Relaxed structures from a DFT study of a Si dangling bond (backed by two Si and one O) near the interface of Al2O3 on Si(001)

They can include metastable forms and reference structures, such as a clean host or a free molecule. Learned potentials proposed many of the starting structures, and made any amorphous part.

A reaction's end (Al54H4O93Si104), relaxed in r2SCAN:
255
Lattice="10.8885 0 0 0 10.8885 0 0.0498 0.3116 31.9149" pbc="T T T"
O 1.445 4.243 0.037
O 4.029 7.093 0.107
Si 8.365 2.581 0.547
Si 0.233 5.296 0.525
Si 5.102 5.921 0.532
Si 6 10.43 0.491
Si 7.73 8.762 0.637
Si 10.692 0.44 0.679
Si 2.558 3.188 0.694
Si 3.038 8.255 0.715
Si 6.861 1.338 1.838
Si 1.377 6.963 1.805
Si 6.799 6.974 1.84
Si 9.559 4.167 1.873
Si 9.488 9.696 1.879
Si 1.426 1.55 1.957
Si 4.099 4.341 1.98
Si 4.308 9.68 1.999
Si 5.509 2.839 3.149
Si 2.836 0.156 3.232
Si 8.199 5.591 3.162
Si 0.028 8.315 3.171
Si 8.201 0.137 3.344
Si 10.889 2.857 3.32
Si 2.702 5.66 3.309
Si 5.537 8.27 3.373
Si 6.849 4.216 4.542
Si 1.411 9.674 4.549
Si 4.15 1.539 4.598
Si 1.377 4.249 4.641
Si 9.552 6.959 4.561
Si 9.559 1.501 4.68
Si 4.099 6.96 4.671
Si 6.876 9.644 4.706
Si 5.484 5.56 5.946
Si 0.065 0.126 5.962
Si 5.484 0.159 5.988
Si 2.764 2.877 5.965
Si 8.187 2.89 5.978
Si 0.015 5.614 5.972
Si 2.741 8.337 5.98
Si 8.241 8.285 6.013
Si 1.407 1.499 7.33
Si 4.124 4.228 7.325
Si 9.552 4.246 7.338
Si 6.841 6.92 7.33
Si 1.392 6.967 7.341
Si 4.107 9.683 7.342
Si 9.603 9.669 7.343
Si 6.844 1.521 7.353
Si 2.749 0.14 8.707
Si 8.229 0.147 8.691
Si 0.027 2.862 8.683
Si 5.471 2.885 8.697
Si 2.767 5.591 8.684
Si 8.201 5.591 8.712
Si 0.051 8.324 8.714
Si 5.478 8.3 8.681
Si 4.114 1.509 10.033
Si 1.388 4.23 10.034
Si 6.862 9.659 10.032
Si 9.567 1.509 10.088
Si 6.842 4.23 10.066
Si 4.131 6.937 10.067
Si 9.56 6.979 10.053
Si 1.394 9.673 10.095
Si 5.512 0.164 11.354
Si 2.736 2.846 11.38
Si 8.171 2.863 11.441
Si 0.026 5.609 11.383
Si 5.53 5.608 11.444
Si 2.76 8.289 11.423
Si 8.206 8.317 11.439
Si 0.025 0.138 11.472
Si 4.149 4.171 12.691
Si 9.509 4.299 12.739
Si 4.181 9.679 12.68
Si 1.395 1.522 12.807
Si 6.827 1.471 12.815
Si 1.384 6.922 12.783
Si 9.52 9.677 12.85
Si 6.888 6.974 12.858
Si 2.822 5.512 14.017
Si 5.427 2.824 14.144
Si 10.837 2.945 14.063
Si 5.521 8.418 14.117
Si 2.846 10.988 14.058
Si 10.884 8.271 14.161
Si 8.15 0.155 14.263
Si 8.241 5.604 14.269
Si 4.17 6.939 15.265
Si 1.441 4.184 15.371
Si 1.438 9.666 15.371
Si 9.51 1.642 15.521
Si 6.847 4.102 15.492
Si 4.093 1.455 15.568
Si 9.614 6.956 15.7
Si 6.776 9.701 15.704
Si 0.463 0.588 16.425
Si 2.156 2.275 16.578
Si 2.686 8.124 16.595
H 5.936 4.676 16.74
Si 0.528 5.803 16.765
Si 7.97 2.693 17.044
Si 8.016 8.162 17.014
Si 5.592 0.418 17.102
Si 5.434 6.178 17.14
O 1.585 7.012 17.165
O 6.892 6.971 17.218
O 6.971 1.363 17.521
O 3.62 8.701 17.778
H 0.138 0.309 17.852
O 2.203 2.349 18.241
O 0.437 5.036 18.212
O 8.545 8.797 18.396
O 8.261 3.358 18.463
O 5.19 0.363 18.739
Al 1.621 0.849 19.291
Al 1.077 3.625 19.253
O 1.525 10.022 19.277
Al 7.026 0.884 19.418
Al 3.745 8.269 19.449
O 8.789 0.623 19.611
O 2.519 4.668 19.588
O 5.469 7.641 19.59
O 0.35 2.052 19.686
O 5.456 4.666 19.849
Al 1.178 6.048 19.752
O 7.923 5.629 19.854
Al 8.662 9.654 19.944
Al 6.255 6.155 20.027
O 2.265 7.474 20.002
Al 7.606 3.788 20.141
O 10.704 7.207 20.093
O 6.581 2.288 20.326
O 6.917 10.173 20.334
Al 0.874 8.782 20.356
Al 4.443 11.087 20.43
O 2.899 1.045 20.517
Al 9.835 1.617 20.635
Al 3.921 4.418 20.57
O 0.302 4.677 20.583
Al 9.127 6.643 20.698
O 4.295 9.389 20.711
O 10.192 9.637 20.806
Al 6.048 8.708 20.989
O 8.095 8.121 21.093
O 9.067 3.148 21.155
O 4.142 3.033 21.635
O 6.107 6.636 21.776
O 5.229 0.728 21.94
O 10.62 0.939 22.049
O 3.419 5.496 21.996
Al 2.828 1.901 22.068
Al 5.857 2.499 22.075
O 6.933 4.062 22.061
Al 10.439 4.449 22.143
O 1.396 9.214 22.112
O 9.09 5.702 22.228
O 1.54 3.109 22.384
Al 10.661 10.041 22.52
Al 4.658 6.47 22.75
O 6.233 9.14 22.754
O 7.377 1.672 22.912
Al 8.226 8.45 22.898
Al 6.681 10.933 22.92
Al 8.333 3.124 22.97
Al 2.184 4.645 22.971
O 0.73 5.608 23.057
Al 7.232 5.58 23.1
O 10.013 8.308 23.181
O 2.189 0.886 23.338
O 3.994 7.967 23.268
O 8.369 10.223 23.258
O 10.079 3.18 23.439
Al 2.441 8.774 23.415
Al 0.442 1.822 23.507
O 5.302 2.732 23.973
O 5.498 5.574 23.982
Al 10.919 6.995 23.951
O 7.668 7.151 23.96
O 10.771 10.818 24.249
O 7.963 4.353 24.31
Al 4.994 9.18 24.285
O 3.004 4.136 24.425
O 5.748 10.83 24.513
O 1.479 7.844 24.578
Al 4.764 4.21 24.708
O 3.214 9.758 24.736
Al 9.154 10.488 24.844
Al 2.152 0.448 25.093
Al 5.084 1.425 25.097
O 1.049 2.068 25.293
O 10.262 6.163 25.36
Al 8.881 5.066 25.595
Al 7.412 7.681 25.65
O 3.454 1.58 25.706
O 5.723 8.289 25.651
O 8.566 9.051 25.704
Al 2.324 3.17 25.853
O 8.574 0.616 26.19
Al 2.017 8.448 26.199
O 7.729 6.099 26.447
O 1.445 10.228 26.441
O 4.502 4.348 26.486
O 1.858 4.92 26.546
O 5.886 2.022 26.568
O 9.883 4.227 26.813
O 3.483 7.441 26.761
Al 0.292 5.752 26.916
Al 3.399 5.707 27.063
Al 7.368 1.376 27.178
O 0.814 7.528 27.184
Al 5.196 8.113 27.42
Al 8.238 9.756 27.368
O 2.739 2.899 27.737
Al 4.734 2.869 27.679
O 7.262 8.292 27.684
Al 0.417 10.865 27.746
Al 9.683 2.983 27.995
O 9.947 9.726 27.965
O 7.972 2.655 28.177
Al 7.624 6.591 28.173
O 7.061 10.893 28.216
O 10.625 1.524 28.337
O 5.665 6.546 28.267
O 4.689 9.431 28.377
O 9.449 6.887 28.525
Al 10.655 8.134 28.485
O 0.526 5.231 28.683
O 4.437 1.358 28.774
O 3.325 5.283 28.846
Al 2.708 1.545 28.949
Al 1.916 4.197 28.878
O 1.805 10.942 28.936
O 5.609 3.781 28.956
Al 5.46 10.758 29.118
O 7.968 5.229 29.297
Al 5.01 5.404 29.418
Al 7.291 3.641 29.53
Al 9.822 5.412 29.618
O 9.913 3.518 29.685
O 1.652 2.695 29.897
O 0.574 8.58 29.891
Al 10.856 2.078 30.182
Al 1.407 9.944 30.378
O 5.706 10.919 30.837
O 0.395 0.43 31.03
O 5.529 5.557 31.037
O 7.536 3.161 31.152
O 10.294 6.02 31.168
H 8.198 8.695 31.166
H 3.426 2.875 31.533
O 2.628 9.623 31.504
O 9.785 1.988 31.883

A reaction's end (Al54H4O93Si104), relaxed in r2SCAN:
255
Lattice="10.8885 0 0 0 10.8885 0 0.0498 0.3116 31.9149" pbc="T T T"
O 1.447 4.243 0.037
O 4.031 7.094 0.108
Si 8.367 2.58 0.548
Si 0.234 5.296 0.526
Si 5.103 5.921 0.532
Si 6.002 10.43 0.492
Si 7.733 8.763 0.638
Si 10.693 0.44 0.679
Si 2.56 3.189 0.695
Si 3.039 8.256 0.715
Si 6.863 1.338 1.839
Si 1.379 6.963 1.807
Si 6.801 6.974 1.839
Si 9.561 4.167 1.874
Si 9.49 9.697 1.88
Si 1.428 1.55 1.957
Si 4.101 4.342 1.981
Si 4.309 9.681 1.999
Si 2.839 0.157 3.233
Si 5.512 2.84 3.151
Si 8.202 5.591 3.162
Si 0.03 8.315 3.172
Si 8.203 0.137 3.346
Si 10.892 2.857 3.321
Si 2.704 5.661 3.31
Si 5.539 8.27 3.373
Si 6.853 4.218 4.544
Si 4.152 1.54 4.598
Si 1.379 4.249 4.643
Si 9.554 6.959 4.562
Si 1.414 9.675 4.55
Si 9.562 1.502 4.682
Si 4.103 6.96 4.673
Si 6.878 9.644 4.707
Si 5.489 5.562 5.949
Si 0.068 0.127 5.964
Si 5.486 0.16 5.989
Si 2.767 2.877 5.966
Si 8.19 2.892 5.979
Si 0.018 5.615 5.973
Si 2.745 8.339 5.981
Si 8.243 8.285 6.014
Si 1.41 1.501 7.332
Si 4.13 4.228 7.325
Si 9.556 4.247 7.341
Si 6.844 6.923 7.337
Si 1.395 6.968 7.341
Si 4.11 9.686 7.344
Si 9.605 9.669 7.342
Si 6.847 1.521 7.354
Si 2.753 0.143 8.711
Si 8.233 0.147 8.69
Si 0.031 2.863 8.686
Si 5.476 2.885 8.699
Si 2.775 5.593 8.681
Si 8.205 5.59 8.715
Si 0.054 8.326 8.713
Si 5.481 8.307 8.686
Si 4.119 1.512 10.038
Si 1.401 4.232 10.03
Si 6.865 9.668 10.039
Si 9.57 1.506 10.088
Si 6.846 4.228 10.07
Si 4.133 6.94 10.068
Si 9.565 6.982 10.053
Si 1.394 9.676 10.095
Si 5.52 0.176 11.367
Si 2.742 2.849 11.387
Si 8.175 2.855 11.443
Si 0.042 5.613 11.372
Si 5.533 5.61 11.443
Si 2.76 8.292 11.424
Si 8.209 8.32 11.44
Si 0.027 0.139 11.477
Si 4.159 4.176 12.697
Si 9.538 4.289 12.712
Si 4.181 9.686 12.676
Si 1.402 1.519 12.811
Si 6.829 1.48 12.841
Si 1.378 6.931 12.786
Si 6.901 6.965 12.857
Si 9.518 9.68 12.856
Si 2.819 5.517 14.012
Si 10.841 2.939 14.062
Si 5.526 8.42 14.107
Si 2.851 10.989 14.064
Si 5.446 2.858 14.17
Si 8.27 5.569 14.233
Si 10.874 8.273 14.172
Si 8.148 0.144 14.283
Si 4.145 6.971 15.265
Si 1.44 4.189 15.37
Si 1.431 9.673 15.374
Si 9.495 1.657 15.528
Si 6.822 4.192 15.541
Si 4.096 1.469 15.564
Si 9.594 6.939 15.692
Si 6.762 9.679 15.725
Si 0.456 0.604 16.422
Si 2.157 2.282 16.577
Si 5.681 5.901 16.65
Si 2.668 8.137 16.622
Si 0.515 5.803 16.764
Si 7.949 2.727 17.048
Si 7.968 8.095 17.036
Si 5.586 0.427 17.101
O 1.569 7.016 17.171
O 6.847 6.898 17.299
O 6.96 1.381 17.516
H 4.883 5.358 17.767
O 3.597 8.721 17.796
H 0.143 0.315 17.851
O 2.201 2.353 18.241
O 0.429 5.033 18.209
O 8.514 8.749 18.405
O 8.284 3.349 18.477
O 5.187 0.372 18.739
Al 1.616 0.852 19.288
Al 1.069 3.626 19.25
O 1.509 10.027 19.279
Al 7.022 0.886 19.414
Al 3.742 8.268 19.455
O 8.784 0.611 19.604
O 2.512 4.673 19.585
O 5.445 7.624 19.59
O 0.345 2.052 19.682
O 5.432 4.699 19.825
Al 1.172 6.049 19.75
O 7.931 5.619 19.86
Al 8.65 9.637 19.938
Al 6.268 6.162 20.024
O 2.259 7.474 20.003
Al 7.631 3.781 20.148
O 10.701 7.207 20.092
O 6.584 2.296 20.32
O 6.909 10.165 20.325
Al 4.438 0.201 20.427
Al 0.867 8.782 20.356
O 2.894 1.047 20.515
Al 9.834 1.603 20.63
Al 3.915 4.428 20.57
O 0.294 4.679 20.58
Al 9.131 6.636 20.704
O 4.289 9.393 20.712
O 10.18 9.631 20.805
Al 6.034 8.704 20.98
O 8.09 8.112 21.091
O 9.075 3.137 21.163
O 4.142 3.036 21.627
O 6.112 6.63 21.777
O 5.231 0.731 21.932
O 10.621 0.933 22.044
O 3.417 5.498 21.998
Al 2.822 1.908 22.064
Al 5.857 2.501 22.069
O 6.935 4.061 22.055
Al 10.446 4.438 22.147
O 1.389 9.213 22.112
O 9.093 5.693 22.233
O 1.533 3.116 22.379
Al 10.653 10.037 22.518
Al 4.661 6.469 22.748
O 6.229 9.138 22.746
O 7.375 1.67 22.909
Al 8.217 8.447 22.894
Al 6.678 10.931 22.914
Al 8.334 3.12 22.973
Al 2.184 4.647 22.974
O 0.73 5.607 23.058
Al 7.233 5.577 23.099
O 10.007 8.305 23.18
O 2.187 0.893 23.338
O 3.992 7.964 23.266
O 8.364 10.22 23.255
O 10.079 3.172 23.447
Al 2.438 8.771 23.411
Al 0.436 1.81 23.512
O 5.301 2.732 23.969
O 5.497 5.571 23.982
Al 10.915 6.993 23.95
O 7.665 7.149 23.96
O 10.763 10.82 24.246
O 7.96 4.349 24.31
Al 4.993 9.178 24.281
O 3.004 4.13 24.425
O 5.747 10.829 24.508
O 1.475 7.843 24.576
Al 4.764 4.208 24.708
O 3.215 9.76 24.727
Al 9.148 10.487 24.841
Al 2.159 0.447 25.092
Al 5.087 1.425 25.094
O 1.05 2.061 25.297
O 10.259 6.161 25.359
Al 8.879 5.063 25.594
Al 7.41 7.68 25.649
O 5.721 8.288 25.649
O 3.458 1.579 25.705
O 8.563 9.049 25.703
Al 2.324 3.166 25.853
O 8.571 0.614 26.189
Al 2.013 8.444 26.199
O 7.727 6.097 26.447
O 1.447 10.225 26.438
O 4.502 4.346 26.486
O 1.857 4.918 26.546
O 5.888 2.022 26.566
O 9.881 4.226 26.813
O 3.481 7.439 26.759
Al 0.291 5.749 26.914
Al 3.398 5.706 27.062
Al 7.367 1.375 27.179
O 0.811 7.524 27.183
Al 5.194 8.112 27.419
Al 8.238 9.755 27.367
O 2.74 2.897 27.736
Al 4.735 2.867 27.678
O 7.26 8.291 27.683
Al 0.417 10.865 27.743
Al 9.683 2.982 27.996
O 9.947 9.725 27.962
O 7.972 2.653 28.179
Al 7.623 6.59 28.173
O 7.061 10.891 28.217
O 10.625 1.522 28.336
O 5.664 6.545 28.266
O 4.689 9.429 28.378
O 9.447 6.887 28.528
Al 10.653 8.133 28.484
O 0.525 5.229 28.682
O 4.438 1.356 28.773
O 3.324 5.282 28.846
Al 2.709 1.544 28.949
Al 1.915 4.196 28.877
O 1.805 10.941 28.934
O 5.608 3.779 28.956
Al 5.461 10.756 29.118
O 7.968 5.227 29.297
Al 5.009 5.402 29.417
Al 7.29 3.64 29.531
Al 9.821 5.411 29.618
O 9.913 3.517 29.686
O 1.653 2.694 29.897
O 0.574 8.579 29.89
Al 10.856 2.076 30.182
Al 1.408 9.943 30.376
O 5.707 10.919 30.838
O 0.396 0.43 31.031
O 5.529 5.556 31.036
O 7.536 3.161 31.154
O 10.295 6.019 31.168
H 8.201 8.696 31.168
H 3.428 2.876 31.533
O 2.628 9.622 31.503
O 9.786 1.987 31.883

A reaction's end (Al54H4O93Si104), relaxed in r2SCAN:
255
Lattice="10.8885 0 0 0 10.8885 0 0.0498 0.3116 31.9149" pbc="T T T"
O 1.453 4.244 0.036
O 4.04 7.095 0.106
Si 8.372 2.581 0.548
Si 0.239 5.295 0.524
Si 5.111 5.922 0.53
Si 6.007 10.428 0.493
Si 7.74 8.762 0.636
Si 10.7 0.441 0.678
Si 2.566 3.189 0.69
Si 3.046 8.256 0.712
Si 6.87 1.337 1.838
Si 1.387 6.962 1.802
Si 6.81 6.974 1.838
Si 9.569 4.165 1.874
Si 9.499 9.697 1.878
Si 1.435 1.551 1.955
Si 4.11 4.34 1.977
Si 4.316 9.678 2
Si 5.521 2.84 3.147
Si 2.848 0.158 3.231
Si 8.212 5.592 3.161
Si 0.041 8.316 3.168
Si 8.213 0.138 3.344
Si 0.013 2.857 3.32
Si 2.713 5.661 3.306
Si 5.549 8.269 3.373
Si 6.864 4.217 4.541
Si 1.425 9.675 4.548
Si 4.164 1.54 4.596
Si 1.39 4.25 4.64
Si 9.567 6.96 4.558
Si 9.573 1.501 4.68
Si 4.112 6.957 4.671
Si 6.89 9.645 4.704
Si 5.5 5.559 5.946
Si 0.08 0.127 5.961
Si 5.499 0.162 5.986
Si 2.78 2.878 5.963
Si 8.201 2.892 5.977
Si 0.03 5.617 5.969
Si 2.757 8.339 5.978
Si 8.258 8.287 6.01
Si 1.424 1.501 7.327
Si 4.146 4.222 7.326
Si 9.569 4.249 7.336
Si 6.858 6.925 7.326
Si 1.409 6.967 7.34
Si 4.123 9.686 7.339
Si 9.621 9.67 7.343
Si 6.861 1.52 7.354
Si 2.768 0.144 8.705
Si 8.248 0.148 8.691
Si 0.046 2.865 8.678
Si 5.489 2.877 8.706
Si 2.793 5.593 8.677
Si 8.216 5.594 8.706
Si 0.07 8.326 8.715
Si 5.501 8.309 8.677
Si 4.133 1.497 10.049
Si 1.419 4.229 10.022
Si 9.573 6.983 10.048
Si 6.878 9.668 10.038
Si 9.585 1.514 10.082
Si 6.861 4.234 10.064
Si 4.159 6.941 10.058
Si 1.416 9.679 10.093
Si 5.535 0.16 11.387
Si 2.759 2.848 11.384
Si 8.192 2.869 11.435
Si 0.053 5.609 11.354
Si 5.55 5.613 11.444
Si 2.798 8.296 11.413
Si 8.219 8.322 11.439
Si 0.046 0.147 11.466
Si 4.179 4.171 12.694
Si 9.559 4.296 12.712
Si 1.405 6.934 12.743
Si 4.217 9.647 12.72
Si 1.423 1.516 12.809
Si 6.837 1.507 12.829
Si 9.532 9.694 12.837
Si 6.93 6.951 12.864
Si 2.802 5.493 13.988
Si 10.854 2.938 14.058
Si 0.033 8.287 14.116
Si 2.88 10.992 14.066
Si 5.466 2.879 14.185
Si 8.303 5.577 14.24
Si 5.584 8.381 14.171
Si 8.165 0.182 14.252
Si 4.038 7.007 15.227
Si 1.439 4.19 15.377
Si 1.418 9.709 15.353
Si 9.495 1.678 15.527
Si 6.838 4.226 15.545
Si 4.105 1.483 15.567
Si 9.666 6.981 15.638
Si 6.808 9.742 15.716
Si 0.445 0.621 16.417
Si 2.159 2.283 16.581
H 4.582 6.311 16.596
Si 2.613 8.185 16.621
Si 0.521 5.815 16.761
Si 7.946 2.738 17.044
Si 8.137 8.239 16.967
Si 5.59 0.443 17.105
O 7.032 7.036 17.093
Si 6.021 5.754 17.2
O 1.565 7.029 17.187
O 6.96 1.392 17.524
H 0.144 0.304 17.842
O 3.583 8.735 17.775
O 2.192 2.35 18.244
O 0.415 5.04 18.203
O 8.631 8.825 18.379
O 8.26 3.366 18.479
O 5.18 0.372 18.738
Al 1.047 3.625 19.248
Al 1.608 0.846 19.291
O 1.498 10.021 19.273
Al 7.016 0.88 19.421
Al 3.734 8.271 19.434
O 5.444 7.635 19.536
O 8.778 0.625 19.622
O 2.489 4.665 19.59
O 0.337 2.048 19.687
Al 1.156 6.048 19.757
O 5.395 4.623 19.917
O 7.885 5.62 19.852
Al 8.661 9.655 19.942
Al 6.19 6.122 19.951
O 2.25 7.473 19.992
O 10.684 7.203 20.1
Al 7.599 3.779 20.164
O 6.575 2.28 20.335
O 6.905 10.147 20.302
Al 0.857 8.779 20.358
Al 4.434 11.072 20.432
O 2.886 1.03 20.521
Al 9.827 1.612 20.644
Al 3.862 4.396 20.609
O 0.272 4.674 20.578
Al 9.099 6.633 20.69
O 4.289 9.374 20.706
O 10.182 9.637 20.816
Al 6.044 8.666 20.971
O 8.087 8.118 21.082
O 9.063 3.143 21.171
O 4.107 3.013 21.668
O 6.071 6.652 21.726
O 5.227 0.716 21.933
O 3.375 5.491 22.012
O 10.613 0.936 22.055
Al 2.79 1.885 22.072
Al 5.838 2.492 22.077
O 6.924 4.052 22.065
Al 10.414 4.434 22.142
O 1.384 9.208 22.115
O 9.063 5.693 22.22
O 1.509 3.103 22.392
Al 10.65 10.037 22.526
Al 4.639 6.468 22.724
O 6.227 9.132 22.741
O 7.362 1.664 22.919
Al 8.21 8.448 22.888
Al 6.668 10.923 22.916
Al 8.314 3.115 22.988
Al 2.153 4.636 22.993
O 0.698 5.596 23.062
Al 7.221 5.577 23.087
O 9.998 8.304 23.185
O 2.167 0.874 23.348
O 3.983 7.961 23.265
O 8.357 10.219 23.256
Al 2.431 8.766 23.414
Al 0.416 1.808 23.527
O 10.058 3.17 23.458
O 7.649 7.147 23.949
O 5.298 2.73 23.979
O 5.483 5.569 23.952
Al 10.903 6.992 23.953
O 7.945 4.355 24.314
Al 4.987 9.168 24.278
O 10.751 10.819 24.255
O 2.991 4.126 24.435
O 5.734 10.821 24.509
O 1.468 7.834 24.576
Al 4.755 4.211 24.702
O 3.204 9.746 24.739
Al 9.135 10.482 24.843
Al 2.149 0.439 25.1
Al 5.08 1.419 25.098
O 1.04 2.058 25.307
O 10.25 6.162 25.364
Al 8.871 5.062 25.596
Al 7.402 7.675 25.642
O 5.715 8.283 25.649
O 3.45 1.571 25.705
O 8.555 9.043 25.704
Al 2.32 3.158 25.859
O 8.561 0.608 26.192
Al 2.013 8.443 26.196
O 7.721 6.099 26.447
O 1.437 10.221 26.441
O 4.504 4.35 26.483
O 5.881 2.015 26.57
O 1.852 4.912 26.558
O 9.874 4.225 26.814
O 3.477 7.438 26.76
Al 0.285 5.75 26.917
Al 3.398 5.705 27.062
Al 7.361 1.372 27.184
O 0.809 7.524 27.183
Al 5.192 8.112 27.421
Al 8.231 9.752 27.369
O 2.744 2.895 27.735
Al 4.734 2.869 27.68
O 7.251 8.292 27.688
Al 0.411 10.864 27.746
Al 9.677 2.981 27.998
O 9.941 9.724 27.963
O 7.966 2.652 28.181
Al 7.619 6.592 28.173
O 7.057 10.889 28.223
O 10.619 1.522 28.338
O 5.659 6.544 28.266
O 4.683 9.43 28.378
O 9.443 6.89 28.529
Al 10.651 8.134 28.483
O 0.519 5.232 28.684
O 4.437 1.357 28.78
O 3.322 5.282 28.846
Al 1.911 4.199 28.867
O 1.803 10.943 28.933
Al 2.708 1.545 28.95
O 5.606 3.78 28.958
Al 5.457 10.755 29.121
O 7.965 5.228 29.297
Al 5.006 5.402 29.418
Al 7.288 3.641 29.533
Al 9.817 5.413 29.619
O 9.909 3.518 29.686
O 1.649 2.697 29.892
O 0.573 8.581 29.888
Al 10.855 2.078 30.18
Al 1.411 9.943 30.375
O 5.707 10.915 30.841
O 0.401 0.431 31.03
O 5.534 5.556 31.035
O 7.538 3.163 31.157
O 10.295 6.019 31.17
H 8.204 8.692 31.166
H 3.429 2.872 31.527
O 2.632 9.621 31.5
O 9.79 1.987 31.883
